Relaxed crystal structures

WB2 (P-6m2), relaxed in r2SCAN:
{"group": "P-6m2", "cell": {"a": 2.982, "c": 10.84}, "sites": [["W", "2h", "1/3", "2/3", 0.148], ["W", "1f", "2/3", "1/3", 0.5], ["B", "1a", 0, 0, 0], ["B", "1e", "2/3", "1/3", 0], ["B", "2h", "1/3", "2/3", 0.3539], ["B", "2i", "2/3", "1/3", 0.2955]]}

WMo2 (I4/mmm), relaxed in PBEsol:
{"group": "I4/mmm", "cell": {"a": 3.138, "c": 9.417}, "sites": [["W", "2a", 0, 0, 0], ["Mo", "4e", 0, 0, 0.3332]]}

WAl2 (I4/mmm), relaxed in PBEsol:
{"group": "I4/mmm", "cell": {"a": 3.218, "c": 8.753}, "sites": [["W", "2a", 0, 0, 0], ["Al", "4e", 0, 0, 0.3386]]}

WBe2 (P63/mmc), relaxed in PBEsol:
{"group": "P6_3/mmc", "cell": {"a": 4.424, "c": 7.275}, "sites": [["W", "4f", "1/3", "2/3", 0.0627], ["Be", "2a", 0, 0, 0], ["Be", "6h", 0.8299, 0.6598, 0.25]]}

WB2 (R-3m), relaxed in r2SCAN:
{"group": "R-3m", "cell": {"a": 2.964, "c": 44.186}, "sites": [["W", "6c", 0, 0, 0.0366], ["W", "6c", 0, 0, 0.2102], ["B", "6c", 0, 0, 0.087], ["B", "6c", 0, 0, 0.1595], ["B", "6c", 0, 0, 0.2604], ["B", "6c", 0, 0, 0.3327]]}

WB2 (R-3m), no spin, relaxed in r2SCAN:
{"group": "R-3m", "cell": {"a": 2.981, "c": 32.55}, "sites": [["W", "6c", 0, 0, 0.0496], ["W", "3b", 0, 0, 0.5], ["B", "6c", 0, 0, 0.1179], ["B", "6c", 0, 0, 0.4315], ["B", "6c", 0, 0, 0.3341]]}

WB2 (R-3m), relaxed in PBEsol:
{"group": "R-3m", "cell": {"a": 2.967, "c": 65.105}, "sites": [["W", "6c", 0, 0, 0.3042], ["W", "6c", 0, 0, 0.2547], ["W", "6c", 0, 0, 0.1372], ["B", "6c", 0, 0, 0.3382], ["B", "6c", 0, 0, 0.2206], ["B", "6c", 0, 0, 0.1031], ["B", "6c", 0, 0, 0.1716], ["B", "6c", 0, 0, 0.0545], ["B", "6c", 0, 0, 0.3867]]}

WB2 (R-3m), relaxed in r2SCAN:
{"group": "R-3m", "cell": {"a": 2.977, "c": 65.217}, "sites": [["W", "6c", 0, 0, 0.3042], ["W", "6c", 0, 0, 0.2547], ["W", "6c", 0, 0, 0.1372], ["B", "6c", 0, 0, 0.3382], ["B", "6c", 0, 0, 0.2206], ["B", "6c", 0, 0, 0.1032], ["B", "6c", 0, 0, 0.1715], ["B", "6c", 0, 0, 0.0544], ["B", "6c", 0, 0, 0.3867]]}
